Relaxed structures: Zr4CoAg

One point defect at a time was put into Zr4CoAg: Ag vacancy; Co interstitial. The perfect cell has 24 atoms. Its lattice was held, and the atoms relaxed.

A neutral Ag vacancy in Zr4CoAg (P4/mmm), 24-atom cell, spin-polarized, relaxed in r2SCAN:
{"group": "I4/mmm", "cell": {"a": 6.455, "c": 23.028}, "sites": [["Ag", "2a", 0, 0, 0], ["Ag", "4c", 0, 0.5, 0], ["Co", "8f", 0.25, 0.25, 0.25], ["Zr", "4e", 0, 0, 0.1781], ["Zr", "4e", 0, 0, 0.3206], ["Zr", "8g", 0, 0.5, 0.1792], ["Zr", "16m", 0.248, 0.248, 0.4146]]}

A neutral Ag vacancy in Zr4CoAg (P4/mmm), 24-atom cell, spin-polarized, relaxed in PBEsol:
{"group": "I4/mmm", "cell": {"a": 6.39, "c": 22.441}, "sites": [["Ag", "2a", 0, 0, 0], ["Ag", "4c", 0, 0.5, 0], ["Co", "8f", 0.25, 0.25, 0.25], ["Zr", "4e", 0, 0, 0.1788], ["Zr", "4e", 0, 0, 0.3188], ["Zr", "8g", 0, 0.5, 0.1803], ["Zr", "16m", 0.2466, 0.2466, 0.4141]]}

A neutral Co interstitial in Zr4CoAg (P4/mmm), 24-atom cell, spin-polarized, relaxed in r2SCAN:
25
Lattice="0 6.4546 0 -6.4546 0 0 3.2273 3.2273 11.5141" pbc="T T T"
Zr -4.836 1.614 1.094
Zr -1.61 4.841 1.61
Zr -1.609 1.614 1.657
Zr -4.838 4.841 1.657
Co -4.838 1.614 3.36
Zr -3.162 3.289 3.899
Zr -0.058 3.289 3.9
Zr -3.162 6.393 3.899
Zr -0.058 6.393 3.9
Ag 1.618 4.841 5.853
Ag -1.61 8.068 5.852
Ag 1.618 8.068 5.935
Ag -1.61 4.841 5.959
Zr -3.232 3.218 7.779
Zr 0.013 3.218 7.779
Zr -3.232 6.463 7.779
Zr 0.013 6.464 7.779
Zr -1.608 4.841 9.752
Zr 1.618 4.841 9.903
Zr -1.609 8.068 9.903
Zr 1.618 8.068 9.864
Co 0.071 6.52 11.44
Co 3.166 6.519 11.44
Co 0.071 9.616 11.44
Co 3.166 9.617 11.44
